Relaxed surfaces of Co3AgN (Pm-3m)

Miller indices refer to the conventional cell with roughly a = 3.8 Å. A slab's termination, or an adsorbate's site, needn't be the most stable one. Unless it was free, the lattice is the bulk crystal's, which may come from another functional.

A (100) slab (3 Ag, 9 Co and 3 N atoms, net moment 15.8 μB), relaxed in r2SCAN with the first 5 atoms held:
15
Lattice="3.819 0 0 0 3.819 0 0 0 23.9475" pbc="T T F"
Ag 0 0 11.019
Co 1.909 1.909 11.019
Co 1.909 0 12.928
Co 0 1.909 12.928
N 1.909 1.909 12.928
Ag 0 0 7.012
Co 1.909 1.909 7.307
Co 1.909 0 9.055
Co 0 1.909 9.055
N 1.909 1.909 9.145
Ag 0 0 14.828
Co 1.909 1.909 14.856
Co 1.909 0 16.701
Co 0 1.909 16.701
N 1.909 1.909 16.827

A (111) slab (10 Ag, 30 Co and 10 N atoms, net moment 53.8 μB), relaxed in r2SCAN:
50
Lattice="5.4009 0 0 0 9.3546 0 0 0 25.4245" pbc="T T F"
N 0 0.008 7.481
Ag 0 3.13 8.105
Ag 2.7 7.747 8.134
Co 1.385 0.778 8.332
Co 4.016 0.778 8.332
Co 0 7.768 8.322
Co 2.7 3.249 8.395
Co 1.459 5.371 8.396
Co 3.942 5.371 8.396
N 0 6.167 9.327
N 2.7 1.627 9.396
Ag 0 0.002 10.51
Co 2.7 0.001 10.466
Co 1.322 2.352 10.505
Co 4.079 2.352 10.505
Co 0 4.66 10.503
Co 1.34 7.008 10.463
Co 4.061 7.008 10.463
Ag 2.7 4.672 10.615
N 0 3.133 11.634
N 2.7 7.781 11.56
Co 0 1.559 12.712
Ag 2.7 1.559 12.712
Ag 0 6.236 12.712
Co 2.7 6.236 12.712
Co 1.354 8.572 12.669
Co 4.047 8.572 12.669
Co 1.354 3.901 12.756
Co 4.047 3.901 12.756
N 0 9.34 13.791
N 2.7 4.692 13.865
Ag 2.7 7.8 14.809
Co 1.322 0.766 14.92
Co 4.079 0.766 14.92
Ag 0 3.116 14.914
Co 0 7.813 14.921
Co 2.7 3.117 14.959
Co 1.34 5.465 14.962
Co 4.061 5.465 14.962
N 2.7 1.491 16.028
N 0 6.305 16.098
Co 1.459 7.102 17.028
Co 3.942 7.102 17.028
Co 2.7 9.224 17.03
Co 1.385 2.34 17.092
Co 4.016 2.34 17.092
Co 0 4.705 17.102
Ag 2.7 4.725 17.29
Ag 0 9.343 17.319
N 0 3.11 17.944

A (310) slab (18 Ag, 54 Co and 18 N atoms, net moment 97.4 μB), relaxed in r2SCAN:
90
Lattice="7.638 0 0 0 12.0767 0 0 0 25.269" pbc="T T F"
Co 1.909 0.599 7.471
Co 5.728 5.867 7.526
Ag 0.389 4.581 7.573
Ag 3.43 4.581 7.573
N 5.728 10.722 7.848
N 1.909 10.767 7.767
Co 3.838 10.864 7.902
Co 7.619 10.864 7.902
Co 5.728 3.561 8.389
Co 5.728 8.996 8.449
Co 1.909 2.666 8.528
Co 1.909 9.032 8.465
Ag 4.139 1.351 8.676
Ag 7.318 1.351 8.676
N 1.909 7.23 8.943
N 5.728 7.185 8.906
Co 0.018 7.18 9.022
Co 3.801 7.18 9.022
Co 1.909 5.471 9.629
Co 1.909 11.498 9.58
Co 5.728 11.454 9.552
Co 5.728 5.486 9.823
Co 0.008 3.614 10.204
Co 3.811 3.614 10.204
N 1.909 3.653 10.228
Ag 0.004 9.63 10.241
Ag 3.815 9.63 10.241
N 5.728 3.647 10.283
Co 1.909 1.818 10.827
Co 5.728 1.825 10.808
Co 1.909 7.815 10.805
Co 5.728 7.817 10.806
N 1.909 0.005 11.369
Co 3.825 0.026 11.363
N 5.728 0.008 11.373
Co 7.632 0.026 11.363
Ag 0.028 6.026 11.485
Ag 3.791 6.026 11.485
Co 1.909 10.267 12.02
Co 5.728 10.267 12.004
Co 1.909 4.218 12.063
Co 5.728 4.217 12.096
Ag 0 2.415 12.635
Ag 3.819 2.415 12.635
Co 0 8.454 12.635
N 1.909 8.454 12.643
Co 3.819 8.454 12.635
N 5.728 8.453 12.626
Co 1.909 0.614 13.173
Co 5.728 0.613 13.206
Co 5.728 6.641 13.249
Co 1.909 6.641 13.265
Ag 3.847 10.882 13.784
Ag 7.61 10.882 13.784
Co 0.006 4.804 13.906
N 1.909 4.823 13.896
Co 3.813 4.804 13.906
N 5.728 4.826 13.9
Co 5.728 3.013 14.442
Co 1.909 3.006 14.461
Co 1.909 9.091 14.463
Co 5.728 9.093 14.464
N 1.909 1.184 14.986
N 5.728 1.178 15.041
Ag 3.823 7.278 15.028
Ag 7.634 7.278 15.028
Co 3.827 1.217 15.065
Co 7.63 1.217 15.065
Co 1.909 11.422 15.446
Co 5.728 11.436 15.64
Co 5.728 5.409 15.689
Co 1.909 5.454 15.717
Co 3.837 9.728 16.247
Co 7.62 9.728 16.247
N 5.728 9.678 16.326
N 1.909 9.722 16.363
Ag 0.32 3.48 16.593
Ag 3.499 3.48 16.593
Co 5.728 2.165 16.741
Co 1.909 7.911 16.82
Co 5.728 7.876 16.804
Co 1.909 1.269 16.88
Co 0.019 6.043 17.367
Co 3.8 6.043 17.367
N 1.909 6.185 17.421
N 5.728 6.14 17.502
Ag 4.208 0.25 17.696
Ag 7.249 0.25 17.696
Co 1.909 11.041 17.743
Co 5.728 4.232 17.798

A (211) slab (7 Ag, 21 Co and 7 N atoms, net moment 37.1 μB), relaxed in r2SCAN with the first 12 atoms held:
35
Lattice="5.4009 0 0 0 6.6147 0 0 0 25.3137" pbc="T T F"
Co 1.35 2.205 11.098
Co 4.051 2.205 11.098
N 0 1.102 11.877
Ag 0 4.41 11.877
Co 2.7 4.41 11.877
Co 1.35 0 12.657
Co 4.051 0 12.657
Co 0 2.205 13.436
Ag 2.7 2.205 13.436
N 2.7 5.512 13.436
Co 1.35 4.41 14.216
Co 4.051 4.41 14.216
Ag 2.7 4.322 7.207
Co 0 4.556 7.306
Co 1.455 6.607 8.077
Co 3.946 6.607 8.077
Ag 0 2.2 8.522
Co 2.7 2.045 8.787
N 0 5.571 8.793
Co 1.338 4.388 9.538
Co 4.063 4.388 9.538
Co 0 0.029 10.328
N 2.7 3.301 10.296
Ag 2.7 6.582 10.392
Ag 0 0.016 14.943
Co 2.7 0.017 15.006
N 0 3.279 15.008
Co 1.358 2.208 15.78
Co 4.043 2.208 15.78
Co 0 4.419 16.527
N 2.7 1.216 16.612
Ag 2.7 4.369 16.664
Co 1.384 0.03 17.196
Co 4.017 0.03 17.196
N 0 5.685 17.813

A (100) slab (3 Ag, 9 Co and 3 N atoms, net moment 13.6 μB), relaxed in RPBE with the first 8 atoms held:
15
Lattice="3.869 0 0 0 3.869 0 0 0 24.0724" pbc="T T F"
N 1.934 1.934 5.91
Co 1.934 0 6.002
Co 0 1.934 6.002
Co 1.934 1.934 7.849
Ag 0 0 7.902
Co 1.934 0 9.819
Co 0 1.934 9.819
N 1.934 1.934 9.819
Co 1.934 1.934 11.737
Ag 0 0 11.779
N 1.934 1.934 13.639
Co 1.934 0 13.753
Co 0 1.934 13.753
Co 1.934 1.934 15.469
Ag 0 0 15.812

A (100) slab with H added as an adsorbate (12 Ag, 36 Co, 1 H and 12 N atoms, net moment 54.9 μB), relaxed in RPBE with the first 32 atoms held:
61
Lattice="7.738 0 0 0 7.738 0 0 0 24.0724" pbc="T T F"
N 1.934 1.934 5.91
N 5.803 1.934 5.91
N 1.934 5.803 5.91
N 5.803 5.803 5.91
Co 1.934 0 6.002
Co 5.803 0 6.002
Co 0 1.934 6.002
Co 3.869 1.934 6.002
Co 1.934 3.869 6.002
Co 5.803 3.869 6.002
Co 0 5.803 6.002
Co 3.869 5.803 6.002
Co 1.934 1.934 7.849
Co 5.803 1.934 7.849
Co 1.934 5.803 7.849
Co 5.803 5.803 7.849
Ag 0 0 7.902
Ag 3.869 0 7.902
Ag 0 3.869 7.902
Ag 3.869 3.869 7.902
Co 1.934 0 9.819
Co 5.803 0 9.819
Co 0 1.934 9.819
N 1.934 1.934 9.819
Co 3.869 1.934 9.819
N 5.803 1.934 9.819
Co 1.934 3.869 9.819
Co 5.803 3.869 9.819
Co 0 5.803 9.819
N 1.934 5.803 9.819
Co 3.869 5.803 9.819
N 5.803 5.803 9.819
Co 1.933 1.936 11.733
Co 5.805 1.936 11.735
Co 1.933 5.802 11.735
Co 5.806 5.8 11.741
Ag 7.729 0.001 11.778
Ag 0.001 3.868 11.779
Ag 3.867 3.878 11.779
Ag 3.874 7.733 11.775
N 1.939 1.929 13.642
N 5.814 1.933 13.63
N 1.936 5.792 13.63
N 5.806 5.799 13.643
Co 0.014 1.931 13.749
Co 3.885 1.935 13.718
Co 1.933 7.72 13.717
Co 1.937 3.853 13.751
Co 5.8 3.868 13.756
Co 0 5.807 13.757
Co 3.872 5.816 13.773
Co 5.791 7.734 13.773
Co 2.013 1.85 15.513
Co 5.81 1.936 15.455
Co 1.931 5.796 15.456
Co 5.804 5.802 15.47
Ag 0.002 0.004 15.793
Ag 0.007 3.861 15.79
Ag 3.864 3.866 15.791
Ag 3.885 7.721 15.881
H 2.632 1.183 16.844

A (100) slab with H added as an adsorbate (12 Ag, 36 Co, 1 H and 12 N atoms, net moment 54.9 μB), relaxed in RPBE with the first 32 atoms held:
61
Lattice="7.738 0 0 0 7.738 0 0 0 24.0724" pbc="T T F"
N 1.934 1.934 5.91
N 5.803 1.934 5.91
N 1.934 5.803 5.91
N 5.803 5.803 5.91
Co 1.934 0 6.002
Co 5.803 0 6.002
Co 0 1.934 6.002
Co 3.869 1.934 6.002
Co 1.934 3.869 6.002
Co 5.803 3.869 6.002
Co 0 5.803 6.002
Co 3.869 5.803 6.002
Co 1.934 1.934 7.849
Co 5.803 1.934 7.849
Co 1.934 5.803 7.849
Co 5.803 5.803 7.849
Ag 0 0 7.902
Ag 3.869 0 7.902
Ag 0 3.869 7.902
Ag 3.869 3.869 7.902
Co 1.934 0 9.819
Co 5.803 0 9.819
Co 0 1.934 9.819
N 1.934 1.934 9.819
Co 3.869 1.934 9.819
N 5.803 1.934 9.819
Co 1.934 3.869 9.819
Co 5.803 3.869 9.819
Co 0 5.803 9.819
N 1.934 5.803 9.819
Co 3.869 5.803 9.819
N 5.803 5.803 9.819
Co 1.934 1.934 11.736
Co 5.8 1.934 11.733
Co 1.938 5.803 11.744
Co 5.802 5.803 11.737
Ag 3.865 0.001 11.78
Ag 0.003 3.878 11.777
Ag 3.865 3.868 11.78
Ag 0.003 7.729 11.777
N 1.944 1.934 13.632
N 5.804 1.934 13.637
N 1.939 5.803 13.649
N 5.805 5.803 13.635
Co 0.018 1.934 13.706
Co 5.805 3.871 13.737
Co 5.805 7.736 13.737
Co 3.884 1.934 13.757
Co 1.926 3.871 13.769
Co 0.005 5.803 13.784
Co 3.871 5.803 13.758
Co 1.926 7.736 13.769
Co 1.941 1.934 15.461
Co 5.925 1.934 15.498
Co 1.938 5.803 15.477
Co 5.801 5.803 15.461
Ag 3.886 0.018 15.795
Ag 3.886 3.851 15.795
Ag 0.003 3.875 15.858
Ag 0.003 7.732 15.858
H 6.96 1.934 16.731

A (100) slab with H added as an adsorbate (12 Ag, 36 Co, 1 H and 12 N atoms, net moment 54.9 μB), relaxed in RPBE with the first 32 atoms held:
61
Lattice="7.738 0 0 0 7.738 0 0 0 24.0724" pbc="T T F"
N 1.934 1.934 5.91
N 5.803 1.934 5.91
N 1.934 5.803 5.91
N 5.803 5.803 5.91
Co 1.934 0 6.002
Co 5.803 0 6.002
Co 0 1.934 6.002
Co 3.869 1.934 6.002
Co 1.934 3.869 6.002
Co 5.803 3.869 6.002
Co 0 5.803 6.002
Co 3.869 5.803 6.002
Co 1.934 1.934 7.849
Co 5.803 1.934 7.849
Co 1.934 5.803 7.849
Co 5.803 5.803 7.849
Ag 0 0 7.902
Ag 3.869 0 7.902
Ag 0 3.869 7.902
Ag 3.869 3.869 7.902
Co 1.934 0 9.819
Co 5.803 0 9.819
Co 0 1.934 9.819
N 1.934 1.934 9.819
Co 3.869 1.934 9.819
N 5.803 1.934 9.819
Co 1.934 3.869 9.819
Co 5.803 3.869 9.819
Co 0 5.803 9.819
N 1.934 5.803 9.819
Co 3.869 5.803 9.819
N 5.803 5.803 9.819
Co 1.934 1.934 11.729
Co 5.803 1.934 11.736
Co 1.934 5.803 11.736
Co 5.803 5.803 11.745
Ag 3.873 3.873 11.781
Ag 7.734 3.873 11.781
Ag 3.873 7.734 11.781
Ag 7.734 7.734 11.781
N 1.934 1.934 13.63
N 5.803 1.934 13.629
N 1.934 5.803 13.629
Co 3.87 1.934 13.736
Co 7.737 1.934 13.736
Co 1.934 3.87 13.736
N 5.803 5.803 13.651
Co 1.934 7.737 13.736
Co 5.803 3.871 13.777
Co 3.871 5.803 13.777
Co 7.736 5.803 13.777
Co 5.803 7.736 13.777
Co 1.934 1.934 15.526
Co 5.803 1.934 15.456
Co 1.934 5.803 15.456
Co 5.803 5.803 15.479
Ag 0.015 0.015 15.82
Ag 3.854 0.015 15.82
Ag 0.015 3.854 15.82
Ag 3.854 3.854 15.82
H 1.934 1.934 17.068

A (100) slab with N added as an adsorbate (12 Ag, 36 Co and 13 N atoms, net moment 54.6 μB), relaxed in RPBE with the first 32 atoms held:
61
Lattice="7.738 0 0 0 7.738 0 0 0 24.0724" pbc="T T F"
N 1.934 1.934 5.91
N 5.803 1.934 5.91
N 1.934 5.803 5.91
N 5.803 5.803 5.91
Co 1.934 0 6.002
Co 5.803 0 6.002
Co 0 1.934 6.002
Co 3.869 1.934 6.002
Co 1.934 3.869 6.002
Co 5.803 3.869 6.002
Co 0 5.803 6.002
Co 3.869 5.803 6.002
Co 1.934 1.934 7.849
Co 5.803 1.934 7.849
Co 1.934 5.803 7.849
Co 5.803 5.803 7.849
Ag 0 0 7.902
Ag 3.869 0 7.902
Ag 0 3.869 7.902
Ag 3.869 3.869 7.902
Co 1.934 0 9.819
Co 5.803 0 9.819
Co 0 1.934 9.819
N 1.934 1.934 9.819
Co 3.869 1.934 9.819
N 5.803 1.934 9.819
Co 1.934 3.869 9.819
Co 5.803 3.869 9.819
Co 0 5.803 9.819
N 1.934 5.803 9.819
Co 3.869 5.803 9.819
N 5.803 5.803 9.819
Co 1.926 5.803 11.746
Co 5.812 5.803 11.746
Ag 3.869 0.021 11.754
Co 1.937 1.934 11.758
Co 5.801 1.934 11.758
Ag 3.869 3.848 11.754
Ag 0 3.876 11.76
Ag 0 7.731 11.76
Co 0 1.934 13.602
Co 3.869 5.803 13.568
N 1.943 1.934 13.681
Co 3.869 1.934 13.711
N 5.795 1.934 13.681
Co 0 5.803 13.68
N 1.929 5.803 13.666
N 5.809 5.803 13.666
Co 1.937 0 13.776
Co 5.801 0 13.776
Co 1.937 3.869 13.776
Co 5.801 3.869 13.776
Co 1.539 1.934 15.528
Co 6.199 1.934 15.528
Co 2.471 5.803 15.49
Co 5.267 5.803 15.49
Ag 0 4.321 15.945
Ag 0 7.286 15.945
Ag 3.869 0.375 15.95
Ag 3.869 3.494 15.95
N 0 1.934 16.309

A (100) slab (12 Ag, 36 Co and 12 N atoms, net moment 54.7 μB), relaxed in RPBE with the first 32 atoms held:
60
Lattice="7.738 0 0 0 7.738 0 0 0 24.0724" pbc="T T F"
N 1.934 1.934 5.91
N 5.803 1.934 5.91
N 1.934 5.803 5.91
N 5.803 5.803 5.91
Co 1.934 0 6.002
Co 5.803 0 6.002
Co 0 1.934 6.002
Co 3.869 1.934 6.002
Co 1.934 3.869 6.002
Co 5.803 3.869 6.002
Co 0 5.803 6.002
Co 3.869 5.803 6.002
Co 1.934 1.934 7.849
Co 5.803 1.934 7.849
Co 1.934 5.803 7.849
Co 5.803 5.803 7.849
Ag 0 0 7.902
Ag 3.869 0 7.902
Ag 0 3.869 7.902
Ag 3.869 3.869 7.902
Co 1.934 0 9.819
Co 5.803 0 9.819
Co 0 1.934 9.819
N 1.934 1.934 9.819
Co 3.869 1.934 9.819
N 5.803 1.934 9.819
Co 1.934 3.869 9.819
Co 5.803 3.869 9.819
Co 0 5.803 9.819
N 1.934 5.803 9.819
Co 3.869 5.803 9.819
N 5.803 5.803 9.819
Co 1.935 1.934 11.737
Co 5.803 1.934 11.737
Co 1.934 5.803 11.737
Co 5.804 5.803 11.737
Ag 0 0 11.778
Ag 3.869 0 11.778
Ag 0 3.869 11.778
Ag 3.869 3.869 11.778
N 1.935 1.934 13.639
N 5.803 1.934 13.639
N 1.934 5.803 13.639
N 5.804 5.803 13.639
Co 1.934 0 13.75
Co 5.804 0 13.75
Co 0 1.934 13.751
Co 3.869 1.934 13.75
Co 1.934 3.869 13.75
Co 5.804 3.869 13.75
Co 0 5.803 13.75
Co 3.869 5.803 13.751
Co 1.935 1.934 15.468
Co 5.803 1.934 15.468
Co 1.935 5.803 15.468
Co 5.803 5.803 15.468
Ag 3.869 0.001 15.808
Ag 0 3.87 15.808
Ag 3.869 3.868 15.808
Ag 0 7.737 15.808
